Relaxed surfaces of Li2MnS2O8 (P21/c)

Miller indices refer to the conventional cell with roughly a = 5.1 Å, b = 8.4 Å, c = 9.0 Å, beta = 121.0°. A slab's termination, or an adsorbate's site, needn't be the most stable one. Unless it was free, the lattice is the bulk crystal's, which may come from another functional.

A (011) slab (8 Li, 4 Mn, 32 O and 8 S atoms), relaxed in r2SCAN:
52
Lattice="4.9949 0 0 0.4354 11.2313 0 0 0 26.7644" pbc="T T F"
O 2.043 1.123 7.303
Li 0.349 1.85 7.941
O 2.874 10.124 8.204
S 2.539 0.333 8.426
O 3.979 0.676 8.704
O 0.185 3.42 9.028
Li 2.443 8.676 9.23
O 1.758 0.727 9.648
O 1.176 6.887 9.995
O 0.624 9.19 10.008
O 3.836 7.531 10.092
Mn 4.975 0.15 10.527
S 0.274 3.521 10.472
S 5.209 7.878 10.551
Mn 2.709 5.72 10.763
O 1.683 3.813 10.889
O 4.419 4.629 10.994
O 4.796 2.283 11.161
O 3.785 10.63 11.68
Li 3.017 2.813 12.006
O 5.245 7.877 12.022
O 1.482 10.705 12.436
O 2.544 6.097 12.806
S 2.879 11.044 12.772
O 2.56 1.247 13.054
Li 5.089 9.502 13.168
Li 0.776 6.838 13.597
O 2.871 3.862 13.71
S 2.987 5.297 13.992
O 3.322 10.244 13.959
O 4.384 5.635 14.328
O 0.621 8.464 14.743
Li 2.414 2.297 14.759
O 2.081 5.711 15.084
O 0.634 2.826 15.603
O 1.011 0.481 15.771
O 3.748 1.296 15.875
Mn 3.157 10.62 16.001
Mn 0.455 4.959 16.238
S 0.657 8.463 16.213
S 0.162 1.588 16.292
O 2.029 8.81 16.672
O 5.241 7.15 16.756
O 4.69 9.454 16.77
O 3.673 4.382 17.116
Li 3.423 7.665 17.534
O 0.251 1.69 17.737
O 1.452 4.433 18.061
S 2.891 4.776 18.338
O 2.992 6.216 18.56
Li 5.081 3.259 18.823
O 3.387 3.986 19.462

A (100) slab (12 Li, 6 Mn, 48 O and 12 S atoms), relaxed in r2SCAN:
78
Lattice="8.2921 0 0 0 8.8415 0 0 0 28.5814" pbc="T T F"
O 2.324 1.687 7.153
O 1.822 6.108 7.153
S 2.483 1.957 8.535
S 1.663 6.378 8.535
O 2.926 3.367 8.819
O 1.219 7.788 8.82
O 3.436 1.041 9.223
O 0.709 5.461 9.223
O 1.162 1.866 9.306
O 2.984 6.287 9.306
Li 1.07 3.706 9.911
Li 3.076 8.126 9.911
Mn 0.232 0.205 10.069
Mn 3.914 4.626 10.069
Li 4.994 1.197 10.174
Li 7.445 5.618 10.174
O 5.256 3.071 10.825
O 7.584 3.799 10.766
O 7.183 7.491 10.826
O 4.855 8.219 10.766
O 6.971 1.452 10.896
O 5.467 5.872 10.896
S 6.639 2.837 11.327
S 5.799 7.258 11.327
O 2.355 4.09 11.472
O 1.791 8.51 11.472
O 6.646 2.921 12.808
O 5.793 7.341 12.808
S 2.48 4.367 12.915
S 1.666 8.788 12.915
O 1.182 1.338 13.088
O 2.963 5.758 13.089
O 3.41 3.413 13.532
O 0.736 7.834 13.532
O 1.148 4.292 13.576
O 2.997 8.713 13.576
Li 5.236 3.431 14.129
Li 7.202 7.852 14.129
Mn 0 2.576 14.291
Mn 4.146 6.997 14.291
Li 3.056 1.72 14.452
Li 1.09 6.141 14.452
O 7.144 0.86 15.005
O 4.883 1.739 15.05
O 5.295 5.28 15.005
O 7.556 6.159 15.049
O 7.11 3.814 15.493
O 5.329 8.235 15.493
S 5.812 0.784 15.667
S 6.626 5.205 15.667
O 1.647 2.231 15.774
O 2.5 6.652 15.774
O 5.937 1.062 17.11
O 6.501 5.483 17.109
S 1.653 2.314 17.255
S 2.493 6.736 17.255
O 1.321 3.7 17.685
O 2.825 8.121 17.685
O 0.709 1.353 17.815
O 3.037 2.081 17.756
O 3.437 5.774 17.815
O 1.109 6.502 17.756
Li 3.298 3.954 18.408
Li 0.848 8.375 18.408
Mn 4.378 0.526 18.512
Mn 8.06 4.947 18.512
Li 7.222 1.446 18.671
Li 5.216 5.867 18.67
O 7.13 3.285 19.276
O 5.308 7.706 19.275
O 4.856 4.111 19.358
O 7.583 8.532 19.359
O 5.366 1.784 19.762
O 7.073 6.205 19.762
S 5.809 3.194 20.046
S 6.63 7.615 20.046
O 5.968 3.464 21.428
O 6.47 7.885 21.428
